Relaxed point defects in NiW2Pt3 (C2/m)

Each is one defect in a periodic cell, named by the atoms that it adds and removes. Nearby atoms may have rearranged, and its site needn't be the most stable one. Unless it was free, the lattice is the bulk crystal's, which may come from another functional.

One Ni vacancy (Ni7Pt24W16, net moment 1 μB), relaxed in r2SCAN:
47
Lattice="-1.8843 -7.4243 5.4008 -6.9403 3.7121 -5.1965 6.2965 -5.5682 -5.5029" pbc="T T T"
Pt -1.605 -1.847 -7.994
Pt 1.052 -5.593 -7.048
Pt -3.373 0.027 -6.941
W -0.725 -3.716 -6.209
W -5.162 1.906 -6.106
Ni 1.888 -3.728 -5.413
Ni -2.531 -5.61 -5.303
Ni -2.543 -1.844 -5.283
W 4.516 -7.379 -4.59
W 0.078 -9.271 -4.472
W 0.07 -5.588 -4.48
W 0.081 -1.857 -4.489
W -4.336 -3.723 -4.386
W -4.341 0.024 -4.381
Pt 2.697 -5.57 -3.723
Pt -1.707 -3.729 -3.656
Pt -1.702 -7.438 -3.642
Pt -6.118 -1.849 -3.551
Pt -1.689 0.008 -3.623
Pt -6.121 1.88 -3.545
Pt 0.942 -7.423 -2.667
Pt 0.935 -3.708 -2.707
Pt -3.463 -5.572 -2.592
Pt -3.47 -1.857 -2.632
Pt -3.47 1.856 -2.598
Pt 3.593 -11.16 -1.754
Pt -0.839 -9.288 -1.675
Pt 3.59 -7.432 -1.747
Pt -0.826 -1.842 -1.656
Pt -0.821 -5.551 -1.643
Pt -5.225 -3.71 -1.575
W 1.813 -9.304 -0.918
W 1.808 -5.557 -0.912
W -2.609 -7.423 -0.81
W -2.598 -3.693 -0.819
W -2.606 -0.01 -0.827
W -7.044 -1.901 -0.708
Ni 0.015 -7.436 -0.015
Ni 0.003 -3.671 0.005
Ni -4.416 -5.553 0.115
Ni -4.412 -1.856 0.102
W 2.634 -11.186 0.807
W -1.803 -5.564 0.91
Pt 0.845 -9.308 1.642
Pt -3.58 -3.688 1.749
Pt -0.923 -7.433 2.695
Pt -0.942 -3.712 2.7
